Relaxed structures: amorphous Zn50Ge30In20 oxide

A learned potential made each cell by melting and quenching, and DFT then relaxed it at 0 K.

A cell of the glass, with its volume free (Ge13In8O59Zn21), relaxed in r2SCAN+rVV10:
101
Lattice="11.061 0 0 0 11.061 0 0 0 11.061" pbc="T T T"
Zn 9.902 10.427 0.205
O 7.383 7.194 0.306
O 2.635 1.881 0.378
Zn 0.42 4.52 0.377
O 2.244 4.801 0.359
In 3.217 6.611 0.401
O 10.314 3.018 0.602
Zn 2.307 10.979 0.619
Zn 6.294 3.266 0.698
O 5.328 8.976 0.762
O 9.429 8.833 0.933
O 0.369 0.27 1.212
O 7.708 4.641 1.189
In 10.723 7.35 1.284
O 1.749 7.711 1.553
In 3.224 3.525 1.67
O 4.583 5.8 1.694
Zn 6.472 6.138 1.773
O 3.229 10.106 2.014
O 5.108 2.929 2.096
In 9.227 3.648 2.299
O 10.861 5.33 2.264
Zn 5.28 10.151 2.348
Zn 8.217 8.612 2.513
Ge 2.465 8.762 2.823
O 2.333 2.019 2.934
O 7.17 10.152 2.905
O 7.834 2.318 2.987
In 0.645 0.81 3.257
O 7.124 7.13 3.288
O 9.891 7.824 3.271
O 2.446 4.843 3.381
Zn 3.98 6.069 3.56
Zn 6.049 2.345 3.727
Ge 0.866 5.492 3.72
O 1.172 9.608 3.716
O 4.797 0.479 3.757
O 10.561 2.68 3.787
O 3.75 8.051 3.759
In 8.307 0.509 3.862
Ge 3.5 1.61 4.181
O 1.255 7.138 4.232
O 10.187 10.951 4.297
Ge 11.051 8.393 4.41
O 4.45 2.939 4.823
O 5.298 5.832 4.947
Ge 6.581 7.083 4.97
O 10.886 5.091 5.058
O 2.187 0.923 5.17
O 6.944 0.999 5.329
Ge 10.387 3.436 5.394
Zn 5.732 10.608 5.443
O 5.892 8.623 5.484
Zn 3.885 8.486 5.701
O 8.746 3.569 5.962
O 10.509 8.733 6.005
Zn 4.932 4.3 6.115
O 7.795 6.638 6.144
Zn 10.789 10.712 6.187
O 4.067 10.354 6.413
O 0.517 2.918 6.582
Ge 2.765 0.395 6.786
Zn 7.688 2.035 6.777
O 9.47 0.81 6.956
Zn 8.928 7.966 7.005
O 3.054 7.796 7.215
O 6.271 3.322 7.256
Zn 8.396 4.98 7.328
O 1.337 10.545 7.28
O 3.453 1.778 7.561
O 4.693 5.327 7.893
O 9.578 6.407 7.996
Ge 0.322 3.449 8.261
O 8.988 9.295 8.349
Zn 4.534 7.198 8.354
Ge 8.996 10.993 8.39
O 7.365 0.738 8.47
O 0.95 5.09 8.644
In 1.947 8.912 8.558
O 9.673 3.549 8.666
Ge 5.808 4.228 8.704
O 7.328 5.013 9.076
Ge 10.896 6.39 9.084
O 5.851 8.528 9.139
O 1.227 2.376 9.267
In 3.47 1.841 9.576
O 0.498 7.899 9.593
O 9.856 0.594 9.822
O 2.588 10.531 9.81
O 3.376 7.793 9.888
Ge 6.732 0.605 10.129
Zn 9.119 2.504 10.135
O 5.057 3.386 10.052
O 5.027 0.457 10.23
Zn 4.277 9.605 10.205
Zn 8.264 5.63 10.595
O 10.232 5.929 10.738
Ge 6.667 8.627 10.687
O 7.548 10.204 10.732
Zn 0.639 1.751 10.981
O 7.476 1.96 10.951

A cell of the glass, with its volume free (Ge12In8O56Zn20), relaxed in r2SCAN+rVV10:
96
Lattice="10.6744 0 0 0 10.6744 0 0 0 10.6744" pbc="T T T"
O 2.09 2.82 0.314
O 4.481 3.959 0.393
O 6.497 6.369 0.695
Ge 10.034 7.66 0.685
O 0.506 0.667 0.938
Zn 5.518 0.796 0.871
O 9.044 9.181 0.905
O 7.87 3.923 1.04
In 9.174 2.295 1.145
Ge 1.559 4.364 1.123
O 9.026 6.316 1.164
O 7.321 1.039 1.616
Zn 2.199 1.326 1.699
O 0.007 3.82 1.729
O 0.59 8.041 1.853
O 5.954 8.765 1.861
O 3.948 0.581 2.096
Zn 10.662 9.901 2.083
Zn 7.562 9.845 2.229
O 2.529 4.907 2.492
Zn 6.71 7.023 2.505
Zn 4.248 9.332 2.645
Zn 9.424 5.063 2.72
O 9.265 1.888 3.186
O 3.171 7.801 3.279
Zn 7.439 1.663 3.544
O 2.05 2.203 3.507
Zn 3.867 6.022 3.485
Zn 1.189 7.237 3.531
O 8.253 7.349 3.657
O 5.766 5.848 3.803
O 0.419 10.362 3.831
O 0.116 5.683 4.021
In 3.882 1.482 4.21
Zn 1.65 4.303 4.159
O 8.334 4.346 4.222
O 7.67 9.997 4.202
In 0.17 1.766 4.441
O 4.313 10.076 4.488
O 5.921 1.571 4.577
Ge 6.908 5.101 4.913
Ge 8.033 8.426 4.992
Zn 3.09 8.726 5.121
O 2.875 5.53 5.239
O 1.176 8.118 5.304
Ge 0.42 9.699 5.48
O 0.606 3.478 5.605
In 5.94 10.415 5.711
O 6.136 3.823 5.843
In 9.811 5.104 5.839
O 3.567 2.756 6.05
O 2.105 10.426 5.985
O 7.764 6.09 6.138
O 6.643 8.442 6.12
O 9.416 8.846 6.092
O 10.409 0.593 6.154
Ge 3.259 6.278 6.745
O 3.833 7.922 6.732
Zn 7.311 2.582 6.879
Zn 8.913 0.027 7.122
Zn 1.838 3.084 7.089
Ge 4.749 3.604 7.096
O 7.184 0.653 7.155
O 8.971 3.456 7.177
O 4.791 5.47 7.292
O 4.474 0.051 7.363
O 10.371 6.304 7.485
Ge 2.756 0.112 7.574
In 6.559 6.948 7.705
Zn 9.562 7.984 8.069
O 1.851 1.487 8.24
O 5.83 2.734 8.175
O 2.269 6.411 8.228
O 3.416 3.741 8.481
O 0.727 4.047 8.455
Zn 5.703 0.803 8.693
Ge 9.728 3.522 8.741
Zn 3.222 8.162 8.722
O 9.746 9.986 8.728
O 2.149 9.687 8.845
Ge 0.661 5.85 8.99
O 7.808 7.989 9.004
O 6.921 5.25 9.118
O 4.888 7.466 9.325
In 0.565 0.467 9.559
O 9.626 2.05 9.699
O 9.479 4.977 9.713
O 0.024 7.493 9.731
Zn 8.173 9.814 9.81
Ge 3.609 2.869 10.009
In 5.013 5.522 9.99
O 4.239 1.267 10.068
O 6.363 10.275 10.09
O 1.551 5.609 10.586
Zn 6.112 8.35 10.579
Ge 7.896 5.33 10.669

A cell of the glass, with its volume free (Ge12In8O56Zn20), relaxed in r2SCAN+rVV10:
96
Lattice="10.8044 0 0 0 10.8044 0 0 0 10.8044" pbc="T T T"
In 9.71 0.016 0.004
Ge 6.637 3.309 0.02
O 7.268 7.267 0.222
O 0.986 1.268 0.396
O 8.118 4.14 0.418
O 4.247 7.539 0.482
O 7.009 10.214 0.497
Ge 1.396 2.948 0.754
Zn 5.672 6.253 0.753
O 9.887 6.732 0.791
Ge 5.712 0.504 1.013
Zn 0.794 5.819 1.041
O 6.149 2.202 1.324
O 9.069 1.246 1.546
O 0.152 3.961 1.481
Zn 9.21 3.211 1.674
O 2.434 9.632 1.804
O 2.694 2.898 1.921
O 9.817 9.559 1.946
Zn 3.282 7.765 2.141
In 8.874 7.676 2.244
O 5.251 5.367 2.396
O 2.212 6.129 2.416
Zn 3.52 4.558 2.648
O 5.245 10.795 2.624
Ge 9.663 0.246 2.888
O 0.527 0.769 3.181
O 7.091 7.954 3.168
Ge 1.833 10.344 3.292
O 8.408 3.336 3.365
Zn 4.565 1.488 3.735
O 10.027 6.62 3.743
Zn 1.929 2.457 3.817
Zn 1.098 6.985 3.775
Zn 5.837 9.32 3.753
O 4.266 7.968 3.861
In 6.144 6.263 3.954
O 2.841 0.609 4.246
O 3.85 3.256 4.165
O 1.238 9.004 4.265
O 8.766 0.243 4.366
O 0.796 3.761 4.542
Zn 7.772 2.044 4.59
In 9.649 4.398 4.565
O 6.036 1.33 5.017
O 7.842 5.744 5.026
O 2.086 6.579 5.391
Ge 3.674 7.309 5.441
Zn 9.333 7.127 5.469
O 4.86 6.015 5.647
O 6.138 9.312 5.725
Zn 4.407 3.718 5.86
Zn 1.527 4.793 5.964
O 8.53 3.098 6.085
Zn 1.757 9.506 6.089
Zn 9.185 10.19 6.122
Ge 6.17 0.163 6.324
O 10.32 5.545 6.345
O 3.415 8.701 6.507
O 8.808 8.422 6.628
In 7.35 4.813 6.791
O 0.296 10.52 6.783
O 7.757 0.418 7.058
O 2.889 4.096 7.112
O 5.751 3.566 7.174
Zn 7.029 7.992 7.203
O 4.856 0.384 7.456
O 0.498 3.548 7.831
In 8.298 2.206 7.991
Ge 10.228 4.92 8.011
O 6.554 6.288 7.966
Zn 4.453 9.362 8.054
Ge 0.486 0.432 8.377
O 1.975 1.36 8.486
O 8.641 4.253 8.482
In 4.809 4.966 8.496
Ge 2.193 3.209 8.559
O 3.503 6.519 8.613
O 6.25 8.985 8.755
Zn 4.959 1.62 8.901
O 9.816 1.191 8.99
O 10.091 6.297 9.04
O 3.855 3.099 9.224
O 3.099 9.183 9.375
O 6.811 2.132 9.499
O 0.598 9.981 9.667
O 8.937 9.106 9.865
Ge 3.077 7.506 9.951
Zn 10.592 7.94 9.976
O 1.609 3.952 10.121
Ge 7.22 8.828 10.182
Zn 8.61 5.807 10.327
O 5.641 4.682 10.414
O 4.442 0.533 10.612
O 1.503 7.271 10.65
In 2.464 10.646 10.726

A cell of the glass, with its volume free (Ge12In8O56Zn20), relaxed in r2SCAN+rVV10:
96
Lattice="10.6189 0 0 0 10.6189 0 0 0 10.6189" pbc="T T T"
In 7.497 2.729 0.208
O 9.267 7.23 0.176
O 6.7 6.566 0.388
Ge 5.161 5.615 0.481
Zn 2.099 2.727 0.587
Zn 4.672 0.307 0.652
O 8.669 4.51 0.807
O 0.91 4.38 0.91
O 3.019 9.737 0.898
In 9.87 0.308 1.019
O 1.97 6.953 1.22
Zn 0.187 7.794 1.172
O 3.828 2.053 1.295
O 4.718 7.336 1.416
O 9.092 2.163 1.545
Ge 10.106 3.589 1.709
Ge 3.199 8.179 1.673
In 6.526 8.576 1.653
O 4.685 4.737 1.99
O 0.975 2.23 2.224
O 6.511 2.389 2.173
O 8.204 10.043 2.167
Ge 4.878 2.965 2.363
Zn 1.077 5.547 2.626
O 5.412 10.231 2.616
O 0.386 10.197 2.733
O 0.047 7.346 3.067
O 7.597 7.458 3.093
Zn 6.954 0.721 3.196
O 10.1 4.443 3.231
O 3.154 8.517 3.393
Ge 1.152 0.998 3.482
In 9.343 8.872 3.459
Zn 4.14 5.263 3.868
O 2.788 0.978 4.118
O 4.565 3.269 4.094
O 2.309 5.735 4.068
Zn 4.127 10.091 4.081
Zn 1.675 7.678 4.213
Ge 6.793 7.265 4.652
Zn 9.122 4.92 4.76
O 5.241 6.474 4.771
O 0.195 1.19 4.944
O 7.32 1.19 5.092
O 6.297 8.857 5.183
Zn 3.303 2.423 5.365
O 9.139 9.154 5.463
Zn 9.206 1.912 5.606
O 7.924 6.373 5.68
O 0.908 8.415 5.736
Zn 1.78 5.484 5.937
Zn 6.594 2.8 5.973
O 8.48 3.6 6.039
O 10.474 5.519 6.066
Zn 4.503 7.836 6.095
O 3.897 9.73 6.087
Zn 9.688 7.363 6.232
Zn 0.196 10.282 6.208
In 7.543 10.005 6.434
O 2.546 3.811 6.533
O 2.779 6.962 6.833
O 4.244 1.819 6.961
O 5.891 3.998 7.231
O 9.29 0.685 7.268
Ge 4.293 0.14 7.448
Zn 6.607 5.769 7.45
Ge 1.51 8.112 7.481
O 0.374 2.544 7.648
O 6.084 0.113 7.712
In 9.634 4.484 7.732
O 5.564 7.326 7.656
O 1.389 9.922 7.71
O 10.507 7.528 7.99
Ge 1.815 3.464 8.095
O 7.884 9.176 8.444
O 1.005 4.928 8.686
O 8.2 5.71 8.683
Zn 4.033 7.162 8.666
Ge 9.817 1.551 8.765
In 4.954 2.997 8.776
O 3.763 0.02 9.094
O 8.855 3.011 9.084
O 2.295 7.906 9.184
Zn 9.455 8.508 9.258
Ge 6.951 10.469 9.334
O 2.903 2.915 9.357
In 1.872 10.054 9.745
O 8.528 0.62 9.934
O 6.069 1.485 9.868
O 3.848 5.686 9.931
O 0.51 1.263 10.024
Zn 1.864 6.002 10.053
O 5.947 4.15 10.308
Ge 8.236 5.899 10.434
O 0.09 9.307 10.613
O 6.047 9.597 10.56

A cell of the glass, with its volume free (Ge12In8O56Zn20), relaxed in r2SCAN+rVV10:
96
Lattice="10.7104 0 0 0 10.7104 0 0 0 10.7104" pbc="T T T"
O 10.144 5.974 0.01
O 9.274 2.9 0.063
O 7.19 5.693 0.421
Zn 4.938 9.801 0.379
O 2.996 9.294 0.667
O 4.416 6.82 0.776
O 3.084 3.399 0.884
O 4.381 0.902 1.03
O 6.959 1.695 1.072
O 1.413 7.045 1.258
Ge 3.028 7.626 1.371
O 0.696 4.121 1.544
O 8.611 10.055 1.52
Ge 10.236 9.281 1.577
Zn 9.773 3.043 1.84
O 9.44 7.726 2.016
Zn 2.428 10.697 2.032
O 5.587 4.43 2.07
O 5.738 9.172 2.147
O 1.503 1.645 2.194
Ge 7.158 5.303 2.155
In 10.55 5.923 2.23
Ge 2.064 3.353 2.544
Zn 7.819 0.934 2.646
O 8.72 4.646 2.596
Zn 5.05 1.5 2.728
O 0.685 9.676 2.847
In 7.651 8.526 2.896
O 2.827 5.055 2.962
O 3.2 8.005 3.14
O 6.869 6.638 3.242
O 9.364 1.91 3.337
Ge 4.423 4.492 3.463
Ge 4.577 9.134 3.475
O 3.823 10.705 3.497
O 3.723 2.795 3.57
Zn 0.415 1.376 3.836
O 6.389 2.302 3.897
Zn 1.25 8.11 4.007
O 1.045 3.371 4.097
O 7.591 10.298 4.08
O 0.339 6.378 4.212
Zn 8.596 3.023 4.655
O 4.996 5.169 4.899
O 8.782 8.145 4.89
O 5.396 8.559 4.884
Zn 6.047 6.722 5.135
O 1.509 0.687 5.197
Zn 3.139 1.738 5.299
In 1.48 4.884 5.419
Ge 6.117 2.039 5.639
Ge 8.325 9.709 5.572
O 8.333 4.497 5.706
O 4.828 0.883 5.919
In 9.247 6.356 5.859
O 1.491 8.662 5.853
O 7.783 1.666 6.052
O 9.793 10.483 6.175
Ge 0.837 10.222 6.308
Zn 5.279 9.827 6.448
O 2.596 3.069 6.64
O 2.851 5.932 6.622
O 5.599 3.349 6.702
O 7.156 6.696 6.722
O 0.119 5.579 6.893
O 7.246 9.774 6.964
Zn 2.837 7.859 7.106
In 7.075 4.579 7.457
In 3.93 4.372 7.621
O 4.49 8.572 7.585
Zn 8.025 0.817 7.755
O 1.246 0.058 7.888
Zn 1.751 1.95 8.067
Zn 1.439 5.963 8.205
In 6.207 7.728 8.396
O 8.65 5.181 8.644
O 5.501 5.605 8.638
O 7.656 2.687 8.711
O 0.702 3.338 8.826
O 1.682 7.937 8.764
Zn 9.599 3.519 8.887
O 2.748 5.106 9.384
O 8.228 7.759 9.441
O 8.504 0.423 9.552
O 4.784 3.106 9.612
Zn 1.829 9.876 9.569
O 2.648 1.1 9.66
O 6.122 9.291 9.797
Ge 8.543 6.171 10.062
Zn 0.554 7.477 10.197
Ge 7.899 1.909 10.335
Zn 7.953 9.489 10.337
Zn 1.405 4.078 10.422
In 4.607 5.031 10.542
Ge 3.76 2.058 10.579
O 0.139 9.366 10.666

A cell of the glass, with its volume free (Ge12In8O56Zn20), relaxed in r2SCAN+rVV10:
96
Lattice="10.7726 0 0 0 10.7726 0 0 0 10.7726" pbc="T T T"
Zn 9.519 0.563 0.022
O 2.437 3.331 0.017
In 7.867 5.797 0.445
O 9.848 4.978 0.66
Zn 0.992 5.894 0.671
O 1.058 8.741 0.817
Zn 7.825 9.315 0.812
O 6.553 4.118 0.88
O 9.01 7.561 1.038
Zn 6.808 2.182 1.065
O 1.428 0.739 1.202
Ge 10.127 3.314 1.192
O 4.095 10.633 1.462
Zn 2.563 3.755 1.909
O 3.687 5.368 1.927
O 9.382 10.472 1.853
O 8.642 2.8 2.045
O 6.423 9.076 2.205
Ge 2.753 0.727 2.3
Zn 5.488 4.904 2.257
Zn 0.466 9.874 2.383
O 0.598 3.36 2.465
O 7.333 5.935 2.532
O 0.961 6.316 2.473
Ge 5.439 10.452 2.575
O 6.491 1.139 2.725
O 3.431 2.268 2.877
In 9.723 6.895 3.026
In 8.615 1.029 3.27
In 2.86 6.587 3.367
Zn 6.59 7.519 3.388
O 1.924 10.628 3.575
Zn 7.894 4.205 3.699
O 5.963 3.841 3.903
O 10.718 8.582 3.896
O 4.654 10.68 4.124
Zn 10.551 3.618 4.238
O 4.981 6.977 4.287
In 4.969 2.051 4.357
O 9.469 5.256 4.356
O 8.24 7.835 4.351
O 8.813 2.616 4.736
O 3.157 4.934 4.674
O 2.57 7.993 4.842
O 8.527 0.009 5.031
Zn 5.162 5.205 5.071
Zn 2.95 10.107 5.131
Ge 0.873 8.287 5.359
Ge 8.316 9.118 5.521
O 1.017 3.149 5.717
Zn 4.732 7.975 5.919
O 6.057 1.305 6.032
Ge 2.587 3.983 5.996
O 6.59 9.101 6.023
O 3.863 2.777 6.113
O 0.381 6.846 6.239
O 1.264 9.764 6.229
Zn 9.407 5.847 6.288
In 8.177 1.674 6.567
O 4.183 9.722 6.582
O 6.156 4.834 6.664
O 9.436 9.012 6.86
Ge 5.778 10.507 6.862
O 10.142 1.401 7.377
Ge 0.143 2.983 7.356
Zn 5.324 3.159 7.413
O 9.76 4.238 7.379
O 2.274 4.997 7.39
O 8.114 6.844 7.373
O 5.246 7.256 7.73
Ge 6.611 6.094 7.827
In 0.161 10.213 7.901
O 7.457 10.758 7.853
Zn 1.204 6.575 7.988
O 6.983 2.471 8.254
Zn 8.218 8.884 8.441
O 1.503 2.783 8.467
O 5.197 10.697 8.658
O 4.199 4.103 8.78
O 0.882 8.216 8.964
Ge 2.49 4.178 9.191
Ge 6.543 1.032 9.299
In 5.159 8.654 9.315
O 1.757 10.694 9.298
O 6.738 5.488 9.467
O 9.643 9.846 9.561
O 1.571 5.631 9.698
O 7.08 8.405 9.958
Zn 5.534 3.919 10.068
Ge 1.975 9.138 10.121
Zn 1.55 1.643 10.261
O 3.481 8.333 10.306
O 5.478 1.972 10.388
Zn 10.238 8.273 10.529
O 10.341 2.26 10.586
O 7.538 0.513 10.721
